Relaxed structures: Cmcm ZrGe2(021) on Immm Ti3B4(001)

3 cells of ZrGe2(021) on 10 of Ti3B4(001), with [11-2] along [110]; the film is strained by +3.6% and −1.4% in the plane and −0.3% along its normal. The learned potential PET-MAD placed the film on the substrate, for up to three pairs of terminations. DFT then relaxed up to 6 Å on each side of the interface, with the rest of the substrate held and the rest of the film rigid, and the same atoms of each slab alone.

The interface (80 B, 48 Ge, 60 Ti and 24 Zr atoms), relaxed in r2SCAN+rVV10:
212
Lattice="6.0667 6.5081 0 -6.0667 9.7621 0 0 0 40.32" pbc="T T F"
Ti -0.002 1.63 7.212
Ti -3.035 4.884 7.212
Ti -0.002 4.884 7.212
Ti 3.031 4.884 7.212
Ti -3.035 8.138 7.212
Ti -0.002 8.138 7.212
Ti 3.031 8.138 7.212
Ti -3.035 11.392 7.212
Ti -0.002 11.392 7.212
Ti -0.002 14.646 7.212
B -1.519 3.255 7.869
B 1.515 3.255 7.869
B -1.519 6.509 7.869
B 1.514 6.509 7.869
B 4.548 6.509 7.869
B -4.552 9.763 7.869
B -1.519 9.763 7.869
B 1.515 9.763 7.869
B -1.519 13.017 7.869
B 1.515 13.017 7.869
B -0.002 3.254 8.801
B 3.031 3.254 8.801
B -3.036 6.508 8.801
B -0.002 6.508 8.801
B 3.031 6.508 8.801
B 6.064 6.508 8.801
B -3.036 9.763 8.801
B -0.002 9.763 8.801
B 3.031 9.763 8.801
B -0.002 13.017 8.801
Ti 1.515 1.627 9.672
Ti -1.518 4.882 9.672
Ti 1.515 4.882 9.672
Ti 4.548 4.882 9.672
Ti -4.552 8.136 9.672
Ti -1.518 8.136 9.672
Ti 1.515 8.136 9.672
Ti 4.548 8.136 9.672
Ti -1.518 11.39 9.672
Ti 1.515 11.39 9.672
B -0.001 3.254 10.57
B 3.032 3.255 10.57
B -3.035 6.509 10.57
B -0.001 6.509 10.57
B 3.032 6.509 10.57
B 6.065 6.509 10.57
B -3.035 9.763 10.57
B -0.001 9.763 10.57
B 3.032 9.763 10.57
B -0.001 13.017 10.57
B -1.518 3.255 11.484
B 1.515 3.255 11.484
B -1.518 6.509 11.484
B 1.515 6.509 11.484
B 4.549 6.509 11.484
B -4.551 9.763 11.484
B -1.518 9.763 11.484
B 1.515 9.763 11.484
B -1.518 13.017 11.484
B 1.515 13.017 11.484
Ti 0 1.627 12.201
Ti -3.033 4.881 12.201
Ti 0 4.881 12.201
Ti 3.033 4.881 12.201
Ti -3.033 8.135 12.201
Ti 0 8.135 12.201
Ti 3.033 8.135 12.201
Ti -3.033 11.389 12.201
Ti 0 11.389 12.201
Ti 0 14.643 12.201
Ti -1.517 3.254 13.975
Ti 1.517 3.254 13.975
Ti -1.517 6.508 13.975
Ti 1.517 6.508 13.975
Ti 4.55 6.508 13.975
Ti -4.55 9.762 13.975
Ti -1.517 9.762 13.975
Ti 1.517 9.762 13.975
Ti -1.517 13.016 13.975
Ti 1.517 13.016 13.975
B 0.001 1.626 14.698
B -3.035 4.885 14.711
B -0.002 4.884 14.7
B 3.034 4.881 14.693
B -3.037 8.13 14.716
B -0.001 8.141 14.71
B 3.033 8.142 14.7
B -3.032 11.383 14.705
B -0.002 11.385 14.712
B 0.002 14.638 14.704
B -1.516 4.886 15.623
B 1.516 4.884 15.609
B -4.554 8.126 15.634
B -1.522 8.135 15.631
B 1.52 8.144 15.621
B 4.553 8.137 15.616
B -4.55 11.387 15.618
B -1.522 11.382 15.629
B 1.513 11.389 15.635
B -1.514 14.643 15.614
Ti 0.006 3.259 16.506
Ti 3.024 3.251 16.501
Ti -3.038 6.502 16.535
Ti 0.007 6.514 16.509
Ti 3.04 6.516 16.499
Ti -3.047 9.757 16.522
Ti -0.003 9.76 16.532
Ti 3.047 9.772 16.515
Ti -0.014 13.007 16.528
Ti 0 16.265 16.511
B -1.504 4.888 17.397
B 1.514 4.89 17.366
B 4.55 4.889 17.373
B -4.567 8.11 17.416
B -1.524 8.124 17.407
B 4.558 8.137 17.381
B 1.536 8.157 17.383
B -4.552 11.385 17.388
B -1.536 11.378 17.401
B 1.51 11.382 17.413
B 0.006 1.628 18.23
B 3.031 4.898 18.198
B 0.015 8.138 18.232
B -3.021 4.889 18.261
B 0.015 4.893 18.255
B -3.054 8.115 18.266
B 3.056 8.153 18.262
B -3.059 11.386 18.264
B -0.028 11.371 18.271
B -0.019 14.636 18.287
Ti -1.452 3.238 19.029
Ti 1.504 3.279 19.044
Ti 1.565 6.523 18.99
Ti 4.566 6.511 19.033
Ti -4.56 9.758 19.048
Ti -1.614 13.045 19
Ti -1.473 6.517 19.076
Ti -1.565 9.737 19.1
Ti 1.563 9.786 19.087
Ti 1.468 12.96 19.114
Ge 0.284 8.067 20.442
Ge -2.734 4.787 20.549
Ge 3.032 4.999 20.54
Ge 0.016 1.491 20.592
Ge -3.313 8.043 20.572
Ge -0.417 11.593 20.647
Zr -3.458 12.239 21.84
Zr -0.344 14.459 21.774
Zr 0.454 5.667 21.856
Zr 3.463 7.821 21.892
Zr -1.474 9.207 22.094
Zr 1.495 11.092 22.398
Ge -0.219 3.029 22.679
Ge -4.208 9.575 22.704
Ge -2.193 6.287 22.771
Ge 2.786 4.991 23.132
Ge 0.862 8.275 23.102
Ge -1.201 11.676 23.216
Ge 4.777 6.424 23.88
Ge 0.742 13.081 24.015
Ge 2.817 9.576 24.078
Ge 1.521 1.87 24.378
Ge -0.519 5.106 24.449
Ge -2.542 8.382 24.491
Zr 1.863 6.7 25.165
Zr -0.156 9.963 25.209
Zr -2.193 13.266 25.193
Zr -5.171 8.897 25.435
Zr -1.076 2.317 25.452
Zr -3.137 5.608 25.455
Ge 1.228 3.965 26.144
Ge -0.794 7.219 26.144
Ge -2.816 10.473 26.144
Ge 4.131 5.932 26.53
Ge 2.109 9.186 26.53
Ge 0.087 12.44 26.53
Ge 0.044 0.837 27.442
Ge -1.978 4.091 27.442
Ge -4.001 7.345 27.442
Ge 0.924 6.058 27.824
Ge -1.098 9.312 27.824
Ge -3.121 12.566 27.824
Zr 3.238 7.644 28.509
Zr 1.216 10.898 28.509
Zr -0.806 14.152 28.509
Zr 0.293 3.314 28.742
Zr -1.729 6.568 28.742
Zr -3.751 9.822 28.742
Ge 2.628 4.895 29.494
Ge 0.606 8.149 29.494
Ge -1.416 11.403 29.494
Ge 5.432 6.819 29.946
Ge 3.41 10.073 29.946
Ge 1.388 13.327 29.946
Ge 1.355 1.734 30.763
Ge -0.668 4.988 30.763
Ge -2.69 8.242 30.763
Ge 2.387 7.013 31.337
Ge 0.365 10.268 31.337
Ge -1.658 13.522 31.337
Zr -1.345 2.171 31.902
Zr -3.367 5.425 31.902
Zr -5.389 8.679 31.902
Zr 1.685 4.26 32.079
Zr -0.337 7.514 32.079
Zr -2.359 10.768 32.079
Ge 4.012 5.751 32.907
Ge 1.989 9.005 32.907
Ge -0.033 12.259 32.907
Ge 1.168 1.605 33.224
Ge -0.854 4.859 33.224
Ge -2.877 8.113 33.224

The strained slab of Cmcm ZrGe2(021) alone (48 Ge and 24 Zr atoms), relaxed in r2SCAN+rVV10:
72
Lattice="6.0667 6.5081 0 -6.0667 9.7621 0 0 0 25.6" pbc="T T F"
Ge 2.983 5.187 6.575
Ge 0.961 8.441 6.575
Ge -1.061 11.695 6.575
Ge 0.137 1.036 6.84
Ge -1.885 4.291 6.84
Ge -3.907 7.544 6.84
Zr 0.429 5.807 7.705
Zr -1.594 9.061 7.705
Zr -3.616 12.315 7.705
Zr 3.464 7.818 7.877
Zr 1.442 11.072 7.877
Zr -0.58 14.326 7.877
Ge -0.261 3.021 8.438
Ge -2.283 6.275 8.439
Ge -4.306 9.529 8.439
Ge 2.789 5.055 9.009
Ge 0.766 8.309 9.009
Ge -1.256 11.563 9.009
Ge 4.772 6.438 9.834
Ge 2.75 9.692 9.834
Ge 0.728 12.946 9.834
Ge 1.521 1.878 10.288
Ge -0.502 5.132 10.288
Ge -2.524 8.386 10.288
Zr 1.826 6.715 11.011
Zr -0.196 9.969 11.011
Zr -2.218 13.223 11.011
Zr -1.116 2.372 11.271
Zr -3.138 5.627 11.271
Zr -5.16 8.88 11.271
Ge 1.196 3.962 11.962
Ge -0.827 7.216 11.962
Ge -2.849 10.47 11.962
Ge 4.098 5.929 12.348
Ge 2.076 9.183 12.348
Ge 0.054 12.437 12.348
Ge 0.011 0.834 13.26
Ge -2.011 4.088 13.26
Ge -4.033 7.342 13.26
Ge 0.891 6.055 13.642
Ge -1.131 9.309 13.642
Ge -3.153 12.563 13.642
Zr 3.205 7.641 14.328
Zr 1.183 10.895 14.328
Zr -0.839 14.149 14.328
Zr 0.26 3.311 14.56
Zr -1.762 6.565 14.56
Zr -3.784 9.819 14.56
Ge 2.596 4.893 15.312
Ge 0.573 8.147 15.312
Ge -1.449 11.401 15.312
Ge 5.399 6.816 15.764
Ge 3.377 10.07 15.764
Ge 1.355 13.324 15.764
Ge 1.322 1.731 16.581
Ge -0.7 4.985 16.581
Ge -2.723 8.239 16.581
Ge 2.354 7.011 17.155
Ge 0.332 10.265 17.155
Ge -1.69 13.519 17.155
Zr 4.689 8.676 17.72
Zr 2.667 11.93 17.72
Zr 0.644 15.184 17.72
Zr 1.653 4.257 17.897
Zr -0.369 7.511 17.897
Zr -2.392 10.765 17.897
Ge 3.979 5.748 18.725
Ge 1.957 9.002 18.725
Ge -0.066 12.256 18.725
Ge 1.135 1.602 19.042
Ge -0.887 4.856 19.042
Ge -2.909 8.11 19.042
